Relaxed point defects in K5Hf4Au3O12 (C2/m)

Each is one defect in a periodic cell, named by the atoms that it adds and removes. Nearby atoms may have rearranged, and its site needn't be the most stable one. Unless it was free, the lattice is the bulk crystal's, which may come from another functional.

K in place of one O atom (Au9Hf12K16O35, charge +1), relaxed in r2SCAN:
72
Lattice="-8.7361 -5.0834 -0.0525 -8.7361 5.0834 -0.0525 -0.052 0 -12.4479" pbc="T T T"
K -17.421 -0.016 -12.52
O -9.589 -2.98 -10.689
O -6.675 -1.95 -10.672
O -6.676 1.921 -10.672
O -9.589 2.953 -10.689
O -12.55 -1.983 -10.619
O -12.55 1.954 -10.619
O -10.109 -0.013 -10.539
O -4.268 -0.015 -10.533
O -16.313 -0.014 -9.942
Hf -7.862 -3.097 -9.595
Hf -7.863 3.068 -9.596
Hf -10.788 -1.679 -9.508
Hf -10.789 1.652 -9.507
Hf -4.878 -1.681 -9.441
Hf -4.877 1.651 -9.439
K -1.895 -0.015 -9.226
K -13.703 -0.015 -9.023
O -11.984 -2.942 -8.37
O -11.987 2.912 -8.368
O -6.213 -2.866 -8.315
O -9.119 -2.208 -8.317
O -11.235 -0.014 -8.305
O -9.121 2.184 -8.315
O -6.212 2.834 -8.315
K -7.905 -0.012 -8.193
O -5.293 -0.015 -8.24
K -15.923 -0.021 -6.931
Au -1.242 -0.018 -6.376
Au -11.633 -2.951 -6.298
Au -5.685 -2.783 -6.278
Au -8.77 -2.357 -6.252
Au -11.807 -0.016 -6.329
Au -8.772 2.328 -6.251
Au -5.681 2.746 -6.278
Au -11.639 2.92 -6.297
Au -5.675 -0.018 -6.214
O -5.432 -2.845 -4.259
O -8.359 -2.273 -4.25
O -12.223 -0.015 -4.326
O -6.286 -0.016 -4.273
O -8.357 2.248 -4.252
O -5.429 2.812 -4.26
O -11.249 -2.865 -4.246
O -11.251 2.837 -4.246
K -9.61 -0.013 -4.042
O -0.386 -0.015 -3.977
K -15.376 -0.017 -3.816
K -3.745 -0.014 -3.735
Hf -12.526 -1.712 -3.095
Hf -6.73 -1.711 -3.08
Hf -12.527 1.681 -3.096
Hf -6.73 1.68 -3.081
Hf -9.622 -3.444 -3.029
Hf -9.623 3.414 -3.028
O -7.41 -0.014 -2.06
O -4.977 -2.015 -1.957
O -13.234 -0.015 -2.039
O -4.977 1.984 -1.957
O -7.856 -3.096 -1.922
O -10.823 -1.981 -1.941
O -10.823 1.949 -1.942
O -7.855 3.066 -1.924
O -1.625 -0.016 -1.811
K -14.523 -1.56 -0.183
K -8.796 -1.466 -0.18
K -8.794 1.441 -0.178
K -14.527 1.528 -0.184
K -2.947 -1.551 -0.06
K -11.612 -0.013 -0.111
K -5.82 -0.013 -0.072
K -2.942 1.521 -0.057

K in place of one O atom (Au9Hf12K16O35, charge -1), loosely relaxed in r2SCAN:
72
Lattice="-8.7361 -5.0834 -0.0525 -8.7361 5.0834 -0.0525 -0.052 0 -12.4479" pbc="T T T"
K -14.637 1.582 -12.481
O -12.488 -1.926 -10.76
O -15.977 -0.051 -10.783
O -12.403 2.014 -10.766
O -9.631 -3.095 -10.747
O -4.028 0.023 -10.673
O -6.649 2.013 -10.732
O -9.591 3.051 -10.677
O -10.044 0.014 -10.604
O -6.478 -2.406 -9.985
Hf -8.071 -3.567 -9.606
Hf -10.802 -1.663 -9.585
Hf -4.68 -1.532 -9.616
Hf -10.719 1.706 -9.579
Hf -7.848 3.355 -9.586
Hf -4.975 1.71 -9.53
K -13.704 0.072 -9.291
O -5.571 -0.027 -8.692
O -17.03 -0.075 -8.523
O -12.087 -2.736 -8.436
O -9.198 -2.346 -8.355
O -11.149 0.027 -8.378
O -12.049 2.875 -8.384
O -6.22 2.866 -8.404
K -8.008 -0.024 -8.329
O -9.141 2.263 -8.334
K -2.032 0.082 -8.199
Au -14.354 0.519 -6.491
Au -11.764 -2.635 -6.325
Au -9.059 -2.299 -6.267
Au -11.637 0.132 -6.339
Au -4.486 0.329 -6.345
Au -8.864 2.237 -6.301
Au -5.951 2.796 -6.296
Au -11.807 2.98 -6.283
K -6.301 -1.742 -6.25
Au -16.953 0.033 -6.187
O -11.364 -2.783 -4.275
O -8.463 -2.221 -4.275
O -12.181 0.052 -4.289
O -8.495 2.211 -4.302
O -11.423 2.902 -4.261
O -0.586 0.016 -4.219
O -5.594 2.9 -4.22
O -6.491 -0.045 -4.13
O -5.59 -2.867 -4.047
K -9.673 -0.007 -3.807
K -15.55 0.014 -3.532
K -3.907 0.032 -3.522
Hf -9.746 -3.38 -3.122
Hf -12.657 -1.661 -3.139
Hf -12.677 1.726 -3.1
Hf -6.827 1.651 -3.111
Hf -9.744 3.402 -3.128
Hf -6.798 -1.67 -2.965
O -10.899 -1.953 -1.988
O -13.31 0.022 -2.033
O -1.69 0.02 -2.002
O -10.854 2.006 -1.996
O -5.057 1.993 -1.965
O -8.004 3.102 -2.003
O -8.029 -3.085 -1.923
O -7.528 0.03 -1.858
O -5.044 -1.904 -1.786
K -14.58 -1.485 -0.194
K -8.921 -1.458 -0.193
K -11.619 0.066 -0.166
K -8.794 5.031 -0.175
K -2.847 -1.485 -0.12
K -5.749 0.145 -0.118
K -8.752 1.544 -0.119
K -2.907 1.549 -0.091

K in place of one O atom (Au9Hf12K16O35, charge +2, atomic moments summing to 0.8 μB), relaxed in r2SCAN:
72
Lattice="-8.7361 -5.0834 -0.0525 -8.7361 5.0834 -0.0525 -0.052 0 -12.4479" pbc="T T T"
K -17.43 -0.017 -12.52
O -9.573 -2.976 -10.686
O -6.638 -1.938 -10.683
O -6.639 1.908 -10.682
O -9.573 2.945 -10.686
O -12.522 -1.98 -10.605
O -12.522 1.948 -10.607
O -10.077 -0.016 -10.536
O -4.214 -0.015 -10.517
O -16.322 -0.015 -9.905
Hf -7.83 -3.092 -9.621
Hf -7.83 3.062 -9.621
Hf -10.773 -1.683 -9.519
Hf -10.773 1.652 -9.52
Hf -4.858 -1.676 -9.443
Hf -4.858 1.644 -9.442
K -1.844 -0.017 -9.06
K -13.685 -0.015 -8.915
O -11.974 -2.935 -8.354
O -11.976 2.902 -8.355
O -6.214 -2.863 -8.317
O -9.106 -2.286 -8.294
O -11.165 -0.016 -8.293
K -7.912 -0.014 -8.296
O -9.107 2.256 -8.294
O -6.213 2.832 -8.317
O -5.293 -0.016 -8.248
K -16.164 -0.013 -6.919
Au -11.672 -2.906 -6.305
Au -5.726 -2.814 -6.288
Au -8.775 -2.281 -6.254
Au -11.737 -0.016 -6.323
Au -8.774 2.255 -6.255
Au -5.725 2.786 -6.288
Au -11.675 2.873 -6.305
Au -5.702 -0.015 -6.233
Au -1.457 -0.019 -6.076
O -11.269 -2.871 -4.273
O -5.441 -2.851 -4.283
O -8.375 -2.259 -4.272
O -12.215 -0.015 -4.341
O -6.306 -0.014 -4.295
O -8.373 2.234 -4.273
O -11.269 2.841 -4.273
O -5.441 2.824 -4.284
K -9.621 -0.013 -3.953
O -0.375 -0.014 -4.043
K -15.371 -0.014 -3.8
K -3.787 -0.015 -3.683
Hf -12.537 -1.71 -3.114
Hf -6.732 -1.706 -3.097
Hf -12.537 1.68 -3.114
Hf -6.732 1.678 -3.098
Hf -9.625 -3.431 -3.041
Hf -9.625 3.402 -3.04
O -13.219 -0.015 -2.051
O -7.397 -0.014 -2.066
O -7.864 -3.097 -1.955
O -10.814 -1.993 -1.975
O -4.981 -2.018 -1.981
O -10.814 1.964 -1.975
O -4.98 1.988 -1.982
O -7.865 3.067 -1.953
O -1.597 -0.015 -1.857
K -14.51 -1.561 -0.197
K -8.778 -1.47 -0.191
K -8.777 1.44 -0.19
K -14.513 1.529 -0.198
K -2.924 -1.553 -0.058
K -11.595 -0.015 -0.116
K -5.787 -0.014 -0.081
K -2.921 1.523 -0.057

K in place of one Hf atom (Au9Hf11K16O36, charge -3), loosely relaxed in r2SCAN:
72
Lattice="-8.7361 -5.0834 -0.0525 -8.7361 5.0834 -0.0525 -0.052 0 -12.4479" pbc="T T T"
K -8.756 -5.032 -12.461
K -14.588 -1.525 -12.488
K -8.766 1.516 -12.434
K -2.93 -1.434 -12.283
K -14.392 1.494 -12.311
K -6.058 -0.162 -12.226
O -7.118 -2.195 -10.761
O -12.114 1.695 -10.8
O -4.211 0.437 -10.689
O -9.788 -3.22 -10.584
O -12.508 -1.773 -10.62
O -15.899 -0.039 -10.562
O -6.711 2.019 -10.561
O -9.537 3.099 -10.571
O -9.87 -0.124 -10.545
Hf -7.95 -3.456 -9.475
Hf -10.746 -1.705 -9.516
Hf -10.612 1.602 -9.516
Hf -4.911 1.824 -9.474
K -4.923 -1.693 -9.364
Hf -7.82 3.391 -9.407
K -13.589 0.26 -8.972
K -7.684 -0.214 -8.891
K -2.283 -0.067 -8.866
O -11.978 -2.84 -8.317
O -9.172 -2.223 -8.277
O -17.293 -0.115 -8.349
O -11.111 -0.071 -8.276
O -8.826 1.972 -8.307
O -6.092 3.226 -8.302
O -11.613 2.671 -8.198
O -6.558 -3.125 -8.114
O -5.366 0.458 -8.104
Au -11.669 -2.97 -6.324
Au -8.796 -2.132 -6.284
Au -0.276 -0.06 -6.269
Au -11.732 -0.035 -6.33
Au -8.577 2.049 -6.288
Au -5.775 3.139 -6.3
Au -5.929 -2.932 -6.237
Au -5.931 0.188 -6.22
Au -11.471 2.846 -6.241
O -11.371 -2.894 -4.289
O -8.428 -2.199 -4.253
O -12.252 0.029 -4.308
O -5.474 -2.787 -4.218
O -6.428 0.016 -4.22
O -0.638 -0.01 -4.233
O -8.401 2.256 -4.229
O -11.309 2.845 -4.202
O -5.536 2.91 -4.248
K -15.517 0.053 -4.068
K -9.66 0.035 -3.974
K -3.841 -0.042 -3.955
Hf -9.704 -3.383 -3.107
Hf -12.619 -1.672 -3.136
Hf -6.784 -1.684 -3.017
Hf -12.615 1.71 -3.042
Hf -6.773 1.709 -3.032
Hf -9.691 3.4 -3.024
O -10.824 -1.955 -2.062
O -7.934 -3.116 -2.001
O -13.243 0.001 -2.015
O -7.439 0.01 -1.955
O -5.011 2.027 -1.968
O -5.043 -2.01 -1.888
O -1.602 0.023 -1.939
O -10.85 2.031 -1.917
O -7.928 3.092 -1.92
K -8.826 -1.637 -0.061
K -11.483 -0.053 -0.109
K -2.945 1.644 -0.055

Hf in place of one O atom (Au9Hf13K15O35, charge +2), loosely relaxed in r2SCAN:
72
Lattice="-8.7361 -5.0834 -0.0525 -8.7361 5.0834 -0.0525 -0.052 0 -12.4479" pbc="T T T"
K -5.873 -0.009 -12.427
O -9.599 -3.063 -10.65
O -16.09 -0.014 -10.707
O -9.601 3.036 -10.651
O -12.431 -2.154 -10.546
O -10.097 -0.013 -10.46
O -12.432 2.127 -10.547
O -6.603 -2.006 -10.437
O -4.246 -0.014 -10.381
O -6.599 1.979 -10.44
K -13.579 -0.013 -9.902
Hf -7.869 -3.341 -9.67
Hf -7.868 3.313 -9.675
Hf -10.734 -1.711 -9.414
Hf -10.734 1.685 -9.414
Hf -4.833 -1.674 -9.343
Hf -4.833 1.65 -9.339
K -1.867 -0.014 -8.934
K -7.889 -0.011 -8.637
O -9.016 -2.262 -8.332
O -11.392 -0.013 -8.332
O -9.017 2.24 -8.333
O -11.926 2.971 -8.25
O -6.125 -3.42 -8.243
O -11.923 -2.998 -8.249
O -5.375 -0.014 -8.16
O -6.11 3.373 -8.244
Hf -15.532 -0.024 -7.368
Au -12.019 -0.011 -6.358
Au -8.64 -2.279 -6.286
Au -0.413 -0.009 -6.26
Au -8.641 2.26 -6.286
Au -11.551 -3.028 -6.244
Au -5.607 -2.907 -6.198
Au -5.918 -0.018 -6.194
Au -5.603 2.868 -6.2
Au -11.559 3.002 -6.245
O -8.396 -2.273 -4.255
O -12.334 -0.011 -4.304
O -8.394 2.253 -4.256
O -11.307 -2.861 -4.247
O -5.475 -2.8 -4.181
K -9.684 -0.011 -4.207
O -6.451 -0.012 -4.249
O -11.308 2.839 -4.247
O -5.474 2.777 -4.184
O -0.537 -0.011 -3.996
K -15.466 -0.012 -3.879
K -3.863 -0.012 -3.755
Hf -12.597 -1.7 -3.051
Hf -12.598 1.679 -3.051
Hf -9.703 -3.42 -3.028
Hf -6.808 -1.696 -3.023
Hf -6.808 1.673 -3.024
Hf -9.704 3.398 -3.029
O -13.275 -0.011 -1.977
O -7.439 -0.01 -1.958
O -7.946 -3.086 -1.915
O -10.878 -1.99 -1.931
O -5.038 -2.003 -1.904
O -1.765 -0.012 -1.891
O -10.877 1.966 -1.933
O -5.038 1.983 -1.906
O -7.946 3.063 -1.915
K -14.656 -1.559 -0.189
K -14.658 1.539 -0.188
K -8.841 -1.493 -0.134
K -11.549 -0.012 -0.141
K -0.08 -0.014 -0.101
K -8.841 1.469 -0.135
K -2.986 -1.522 -0.049
K -2.988 1.493 -0.049

Hf in place of one O atom (Au9Hf13K15O35, charge +4), loosely relaxed in r2SCAN:
72
Lattice="-8.7361 -5.0834 -0.0525 -8.7361 5.0834 -0.0525 -0.052 0 -12.4479" pbc="T T T"
K -8.782 5.08 -12.449
O -9.589 -3.048 -10.604
O -12.492 -2.143 -10.633
O -12.491 2.148 -10.631
O -9.588 3.058 -10.593
O -6.709 -1.939 -10.472
O -10.171 0.003 -10.465
O -4.251 0.005 -10.457
O -6.714 1.946 -10.462
K -13.684 0.003 -10.356
O -16.182 0.005 -9.574
Hf -7.978 -3.068 -9.484
Hf -10.883 -1.66 -9.462
Hf -10.883 1.666 -9.459
Hf -7.98 3.076 -9.469
Hf -4.847 -1.629 -9.403
Hf -4.849 1.637 -9.401
K -1.818 0.007 -8.585
O -11.73 0.002 -8.463
K -7.872 -0.002 -8.547
O -6.052 -3.172 -8.274
O -11.985 -2.975 -8.289
O -9.191 -2.095 -8.265
O -9.191 2.087 -8.26
O -11.983 2.986 -8.288
O -6.047 3.188 -8.274
O -5.352 0.004 -8.193
Hf -15.085 0.006 -7.632
Au -12.248 0.001 -6.453
Au -11.636 -2.973 -6.276
Au -8.766 -2.198 -6.251
Au -17.236 -0.009 -6.323
Au -11.634 2.978 -6.275
Au -5.736 -2.839 -6.214
Au -5.87 0.003 -6.216
Au -8.766 2.186 -6.246
Au -5.742 2.845 -6.213
O -12.428 -0.002 -4.401
O -11.332 -2.846 -4.297
O -8.429 -2.24 -4.267
O -6.434 -0.002 -4.289
O -8.431 2.23 -4.262
O -11.331 2.842 -4.296
O -5.526 -2.811 -4.242
O -0.623 -0.004 -4.2
O -5.53 2.809 -4.24
K -9.776 -0.005 -4.14
K -15.483 -0.001 -3.762
K -3.843 -0.002 -3.778
Hf -9.702 -3.419 -3.076
Hf -12.617 -1.703 -3.112
Hf -6.829 -1.675 -3.066
Hf -12.616 1.698 -3.112
Hf -6.829 1.67 -3.064
Hf -9.702 3.413 -3.073
O -7.942 -3.089 -1.956
O -10.876 -1.999 -2.011
O -5.035 -1.989 -1.982
O -13.257 -0.002 -2.014
O -7.459 -0.003 -1.999
O -10.876 1.995 -2.009
O -5.033 1.983 -1.982
O -7.941 3.084 -1.952
O -1.596 -0.002 -1.895
K -14.668 -1.631 -0.281
K -11.435 0.001 -0.305
K -14.673 1.623 -0.285
K -8.826 -1.499 -0.153
K -2.954 -1.494 -0.105
K -5.806 -0.003 -0.06
K -8.817 1.5 -0.136
K -2.949 1.493 -0.102

Hf in place of one O atom (Au9Hf13K15O35, charge +6), loosely relaxed in r2SCAN:
72
Lattice="-8.7361 -5.0834 -0.0525 -8.7361 5.0834 -0.0525 -0.052 0 -12.4479" pbc="T T T"
O -9.646 -2.983 -10.674
O -9.636 2.99 -10.662
O -12.545 -2.103 -10.62
O -12.545 2.093 -10.612
O -6.68 -1.964 -10.462
O -10.155 0.001 -10.455
O -4.254 -0.01 -10.462
O -6.678 1.97 -10.431
K -13.848 -0.006 -9.989
Hf -8.058 -3.03 -9.555
Hf -10.926 -1.639 -9.478
Hf -10.921 1.638 -9.474
Hf -8.054 3.047 -9.53
Hf -4.883 -1.632 -9.417
Hf -4.872 1.606 -9.43
O -16.688 0.015 -9.283
K -1.937 -0.002 -9.046
O -11.645 -0.001 -8.419
K -7.944 0.004 -8.445
O -12.03 -2.993 -8.296
O -9.218 -2.15 -8.258
O -12.028 2.99 -8.292
O -6.249 -3.403 -8.201
O -5.404 -0.005 -8.228
O -9.22 2.157 -8.248
O -6.271 3.456 -8.177
Hf -15.78 0.029 -7.366
Au -12.025 -0.003 -6.405
Au -11.633 -3.045 -6.303
Au -8.695 -2.352 -6.282
Au -8.698 2.349 -6.271
Au -11.629 3.042 -6.299
Au -5.69 -3.005 -6.223
Au -5.813 0.003 -6.234
Au -5.706 3.034 -6.217
Au -0.839 0.002 -6.149
O -12.242 -0.002 -4.392
O -11.243 -2.883 -4.333
O -5.421 -2.833 -4.285
O -8.32 -2.328 -4.322
O -6.361 0 -4.321
O -8.321 2.32 -4.311
O -5.424 2.831 -4.284
O -11.242 2.878 -4.328
K -9.607 -0.003 -4.136
O -0.46 -0.005 -4.107
K -15.42 0 -3.721
K -3.79 -0.003 -3.694
Hf -12.522 -1.686 -3.142
Hf -6.731 -1.681 -3.089
Hf -12.52 1.681 -3.139
Hf -6.73 1.677 -3.084
Hf -9.623 -3.379 -3.032
Hf -9.623 3.372 -3.026
O -13.189 -0.003 -2.065
O -7.384 -0.003 -2.06
O -7.871 -3.051 -1.958
O -10.794 -1.986 -2.032
O -4.964 -1.997 -2.029
O -10.794 1.98 -2.026
O -4.961 1.991 -2.028
O -7.869 3.049 -1.95
O -1.514 -0.002 -1.911
K -14.535 -1.63 -0.271
K -14.538 1.619 -0.276
K -8.79 -1.456 -0.192
K -11.476 -0.002 -0.243
K -8.779 1.457 -0.174
K -2.909 -1.523 -0.103
K -17.347 -0.001 -0.134
K -5.761 -0.012 -0.108
K -2.913 1.516 -0.113

Hf in place of one O atom (Au9Hf13K15O35, charge -2), loosely relaxed in r2SCAN:
72
Lattice="-8.7361 -5.0834 -0.0525 -8.7361 5.0834 -0.0525 -0.052 0 -12.4479" pbc="T T T"
K -11.731 -0.055 -12.511
K -2.918 1.504 -12.425
O -15.735 -0.16 -10.905
O -6.445 -2.152 -10.837
O -12.296 1.879 -10.723
O -9.557 -3.163 -10.645
O -4.081 -0.034 -10.571
O -6.391 1.958 -10.6
O -9.41 2.913 -10.622
O -12.329 -2.072 -10.504
O -10.071 -0.108 -10.541
Hf -7.716 -3.56 -9.89
Hf -4.758 -1.78 -9.699
Hf -10.661 1.656 -9.488
Hf -7.7 3.374 -9.515
Hf -10.618 -1.797 -9.438
K -7.806 0.233 -9.396
Hf -4.775 1.51 -9.378
K -13.607 -0.08 -9.219
O -16.789 0.016 -8.682
O -8.398 -2.054 -8.628
O -5.493 -0.345 -8.462
O -11.976 2.816 -8.39
O -11.783 -3.129 -8.315
O -11.201 -0.064 -8.336
O -9.072 2.319 -8.279
O -6.048 2.805 -8.307
K -1.65 -0.204 -7.774
Hf -6.868 -1.923 -7.373
Au -14.448 0.862 -6.506
Au -11.522 -2.904 -6.266
Au -9.33 -1.142 -6.257
Au -11.824 -0.047 -6.346
Au -11.851 2.763 -6.318
Au -5.798 2.926 -6.266
Au -8.859 2.312 -6.238
Au -7.007 0.312 -6.142
Au -8.323 -3.678 -5.961
O -12.284 0.001 -4.339
K -3.939 0.034 -4.295
O -11.457 2.87 -4.312
O -11.383 -2.851 -4.213
O -8.483 2.303 -4.22
O -5.58 2.88 -4.225
O -0.662 0.093 -4.139
O -5.652 -2.824 -4.046
O -6.349 0.036 -3.907
O -8.556 -1.981 -3.818
K -15.583 -0.025 -3.681
K -9.792 0.141 -3.549
Hf -12.654 -1.699 -3.106
Hf -12.734 1.762 -3.095
Hf -9.797 3.497 -3.105
Hf -9.726 -3.362 -2.975
Hf -6.846 1.714 -2.969
Hf -6.825 -1.65 -2.922
O -13.27 0.001 -2.062
O -10.917 2.045 -2.004
O -10.952 -1.962 -1.893
O -1.77 -0.009 -1.882
O -5.063 2.02 -1.946
O -8.051 3.163 -1.92
O -7.99 -3.26 -1.755
O -4.989 -1.965 -1.778
O -7.557 0.11 -1.761
K -14.626 1.345 -0.33
K -8.985 1.516 -0.209
K -14.459 -1.617 -0.109
K -8.783 -1.521 -0.087
K -2.976 -1.531 -0.113
K -5.693 0.043 -0.1
K -8.85 4.904 -0.068

Hf in place of one O atom (Au9Hf13K15O35, charge +3, atomic moments summing to 0.8 μB), loosely relaxed in r2SCAN:
72
Lattice="-8.7361 -5.0834 -0.0525 -8.7361 5.0834 -0.0525 -0.052 0 -12.4479" pbc="T T T"
K -5.848 -0.011 -12.441
K -0.093 -0.013 -12.417
O -9.602 -3.03 -10.566
O -12.479 -2.17 -10.59
O -12.478 2.141 -10.591
O -9.602 3 -10.566
O -6.716 -1.983 -10.401
O -10.167 -0.014 -10.449
O -4.254 -0.014 -10.399
O -6.713 1.957 -10.399
K -13.684 -0.014 -10.284
O -16.292 -0.015 -10.196
Hf -7.949 -3.218 -9.46
Hf -7.949 3.189 -9.458
Hf -10.841 -1.69 -9.426
Hf -4.86 -1.671 -9.357
Hf -4.859 1.641 -9.356
Hf -10.841 1.662 -9.426
K -7.901 -0.014 -8.755
K -1.882 -0.013 -8.806
O -11.639 -0.014 -8.394
O -5.979 -3.335 -8.314
O -11.967 -3.01 -8.257
O -11.967 2.983 -8.258
O -5.98 3.3 -8.301
O -9.148 -2.137 -8.243
O -5.421 -0.015 -8.172
O -9.149 2.108 -8.243
Hf -14.856 -0.01 -7.425
Au -17.279 -0.015 -6.575
Au -12.16 -0.011 -6.374
Au -11.579 -2.996 -6.258
Au -11.578 2.974 -6.258
Au -5.646 -2.743 -6.17
Au -8.691 -2.195 -6.247
Au -5.999 -0.015 -6.212
Au -8.692 2.169 -6.246
Au -5.657 2.716 -6.172
O -11.309 -2.852 -4.273
O -8.37 -2.256 -4.26
O -12.339 -0.011 -4.299
O -0.554 -0.011 -4.268
O -8.371 2.233 -4.26
O -11.309 2.83 -4.272
O -6.467 -0.012 -4.25
O -5.47 -2.794 -4.139
K -9.703 -0.013 -4.091
O -5.471 2.77 -4.148
K -15.443 -0.011 -3.861
K -3.856 -0.012 -3.812
Hf -9.67 -3.442 -3.11
Hf -9.67 3.42 -3.109
Hf -12.588 -1.709 -3.044
Hf -6.795 -1.694 -3.001
Hf -12.588 1.687 -3.04
Hf -6.796 1.67 -3.003
O -10.832 -2.019 -1.983
O -13.255 -0.012 -1.953
O -1.602 -0.011 -1.958
O -10.831 1.998 -1.981
O -7.932 -3.105 -1.942
O -5.014 -1.995 -1.87
O -7.427 -0.011 -1.935
O -5.015 1.974 -1.877
O -7.931 3.082 -1.943
K -14.712 -1.602 -0.208
K -11.438 -0.01 -0.242
K -14.713 1.579 -0.206
K -8.814 -1.526 -0.114
K -2.938 -1.507 -0.078
K -8.813 1.5 -0.116
K -2.942 1.485 -0.083

Hf in place of one O atom (Au9Hf13K15O35, charge +1, atomic moments summing to 0.8 μB), loosely relaxed in r2SCAN:
72
Lattice="-8.7361 -5.0834 -0.0525 -8.7361 5.0834 -0.0525 -0.052 0 -12.4479" pbc="T T T"
K -8.813 -1.579 -12.469
K -8.807 1.554 -12.479
K -6.027 -0.009 -12.341
K -0.554 -0.004 -12.088
K -13.308 -0.043 -11.005
O -12.248 -2.301 -10.632
O -12.253 2.25 -10.643
O -9.437 -3.038 -10.483
O -4.251 -0.024 -10.468
O -9.445 3.008 -10.5
O -16.25 -0.018 -10.443
O -10.179 -0.022 -10.363
O -6.718 -1.829 -10.276
O -6.712 1.803 -10.29
Hf -10.7 -1.804 -9.451
Hf -10.701 1.768 -9.464
Hf -7.709 -3.33 -9.354
Hf -4.797 -1.697 -9.377
Hf -4.795 1.655 -9.384
Hf -7.72 3.299 -9.371
O -14.29 1.363 -9.185
O -14.307 -1.425 -9.113
K -7.815 -0.023 -8.489
O -11.747 -0.015 -8.27
O -11.958 -2.904 -8.204
O -9.102 -2.253 -8.19
O -9.089 2.203 -8.207
O -11.946 2.87 -8.214
O -5.171 -0.012 -8.143
K -1.897 -0.013 -7.955
Hf -13.808 0.01 -7.89
Au -16.467 -0.031 -7.16
Au -6.093 -2.761 -6.477
Au -6.074 2.723 -6.427
Au -11.824 -2.876 -6.17
Au -8.85 -2.248 -6.193
Au -5.749 -0.019 -6.167
Au -8.828 2.228 -6.209
Au -11.807 2.849 -6.177
Au -11.811 -0.016 -6.116
O -11.489 -2.862 -4.188
O -8.522 -2.231 -4.224
O -6.447 -0.01 -4.247
O -0.698 -0.004 -4.177
O -8.514 2.222 -4.237
O -11.482 2.843 -4.196
O -5.584 -2.885 -4.072
K -15.602 -0.003 -4.117
O -12.277 -0.009 -4.136
O -5.584 2.874 -4.075
K -9.719 -0.003 -3.738
K -3.923 -0.011 -3.643
Hf -9.773 -3.467 -3.061
Hf -9.774 3.453 -3.068
Hf -12.746 -1.718 -2.969
Hf -6.855 -1.722 -3.035
Hf -12.748 1.708 -2.973
Hf -6.859 1.7 -3.039
O -8.031 -3.102 -1.952
O -7.533 -0.007 -1.956
O -8.039 3.078 -1.963
O -10.927 -2.051 -1.925
O -1.724 -0.009 -1.874
O -10.924 2.04 -1.932
O -5.144 -1.961 -1.783
O -13.332 -0.005 -1.817
O -5.154 1.954 -1.787
K -11.177 0 -0.439
K -3.138 -1.464 -0.151
K -3.153 1.438 -0.164
K -6.293 3.521 -0.173
K -6.259 -3.508 -0.139

Hf in place of one K atom (Au9Hf13K14O36, charge +3), loosely relaxed in r2SCAN:
72
Lattice="-8.7361 -5.0834 -0.0525 -8.7361 5.0834 -0.0525 -0.052 0 -12.4479" pbc="T T T"
O -9.588 -3.102 -10.517
O -12.701 -1.642 -10.45
O -9.589 3.101 -10.518
O -15.54 0.002 -10.436
O -10.069 0.001 -10.384
O -4.26 0 -10.42
O -12.701 1.641 -10.45
O -6.684 -1.984 -10.338
O -6.685 1.986 -10.339
Hf -7.845 -3.384 -9.359
Hf -10.706 -1.709 -9.421
Hf -13.631 0.002 -9.35
Hf -10.705 1.709 -9.419
Hf -7.845 3.386 -9.36
Hf -4.926 -1.665 -9.322
Hf -4.925 1.669 -9.324
K -7.845 0.001 -8.832
K -2.042 0.001 -8.717
O -14.59 -1.642 -8.422
O -11.749 -0.001 -8.437
O -14.589 1.642 -8.421
O -11.955 -2.925 -8.347
O -9.047 -2.124 -8.27
O -17.046 0 -8.334
O -9.046 2.128 -8.27
O -11.955 2.926 -8.348
O -5.4 0.002 -8.193
Au -12.123 0 -6.367
Au -5.711 -3.11 -6.292
Au -11.574 -2.918 -6.308
Au -8.63 -2.158 -6.264
Au -8.628 2.163 -6.265
Au -11.576 2.919 -6.309
Au -5.713 3.115 -6.292
Au -6.002 0.002 -6.234
Au -0.141 0.002 -6.214
O -11.304 -2.809 -4.305
O -5.506 -2.815 -4.282
O -8.4 -2.257 -4.265
O -12.349 0.003 -4.34
O -6.473 0.003 -4.281
O -8.399 2.263 -4.266
O -11.304 2.814 -4.305
O -5.507 2.822 -4.282
O -0.641 0.003 -4.241
K -9.716 0.003 -4.139
K -3.829 0.002 -3.962
K -15.502 0.004 -3.92
Hf -9.702 -3.386 -3.065
Hf -12.621 -1.696 -3.109
Hf -6.794 -1.685 -3.068
Hf -12.621 1.702 -3.108
Hf -6.794 1.691 -3.068
Hf -9.703 3.391 -3.065
O -7.945 -3.075 -1.95
O -10.865 -2.01 -1.977
O -5.024 -1.995 -1.962
O -13.241 0.002 -2.014
O -7.421 0.002 -1.977
O -10.865 2.014 -1.977
O -5.024 1.999 -1.963
O -7.945 3.08 -1.95
O -1.594 0.003 -1.92
K -14.614 -1.564 -0.157
K -11.496 0.001 -0.186
K -14.614 1.568 -0.156
K -8.737 -1.52 -0.075
K -17.384 0.003 -0.112
K -5.735 0.003 -0.099
K -8.736 1.522 -0.076
K -2.946 -1.562 -0.027
K -2.948 1.566 -0.028
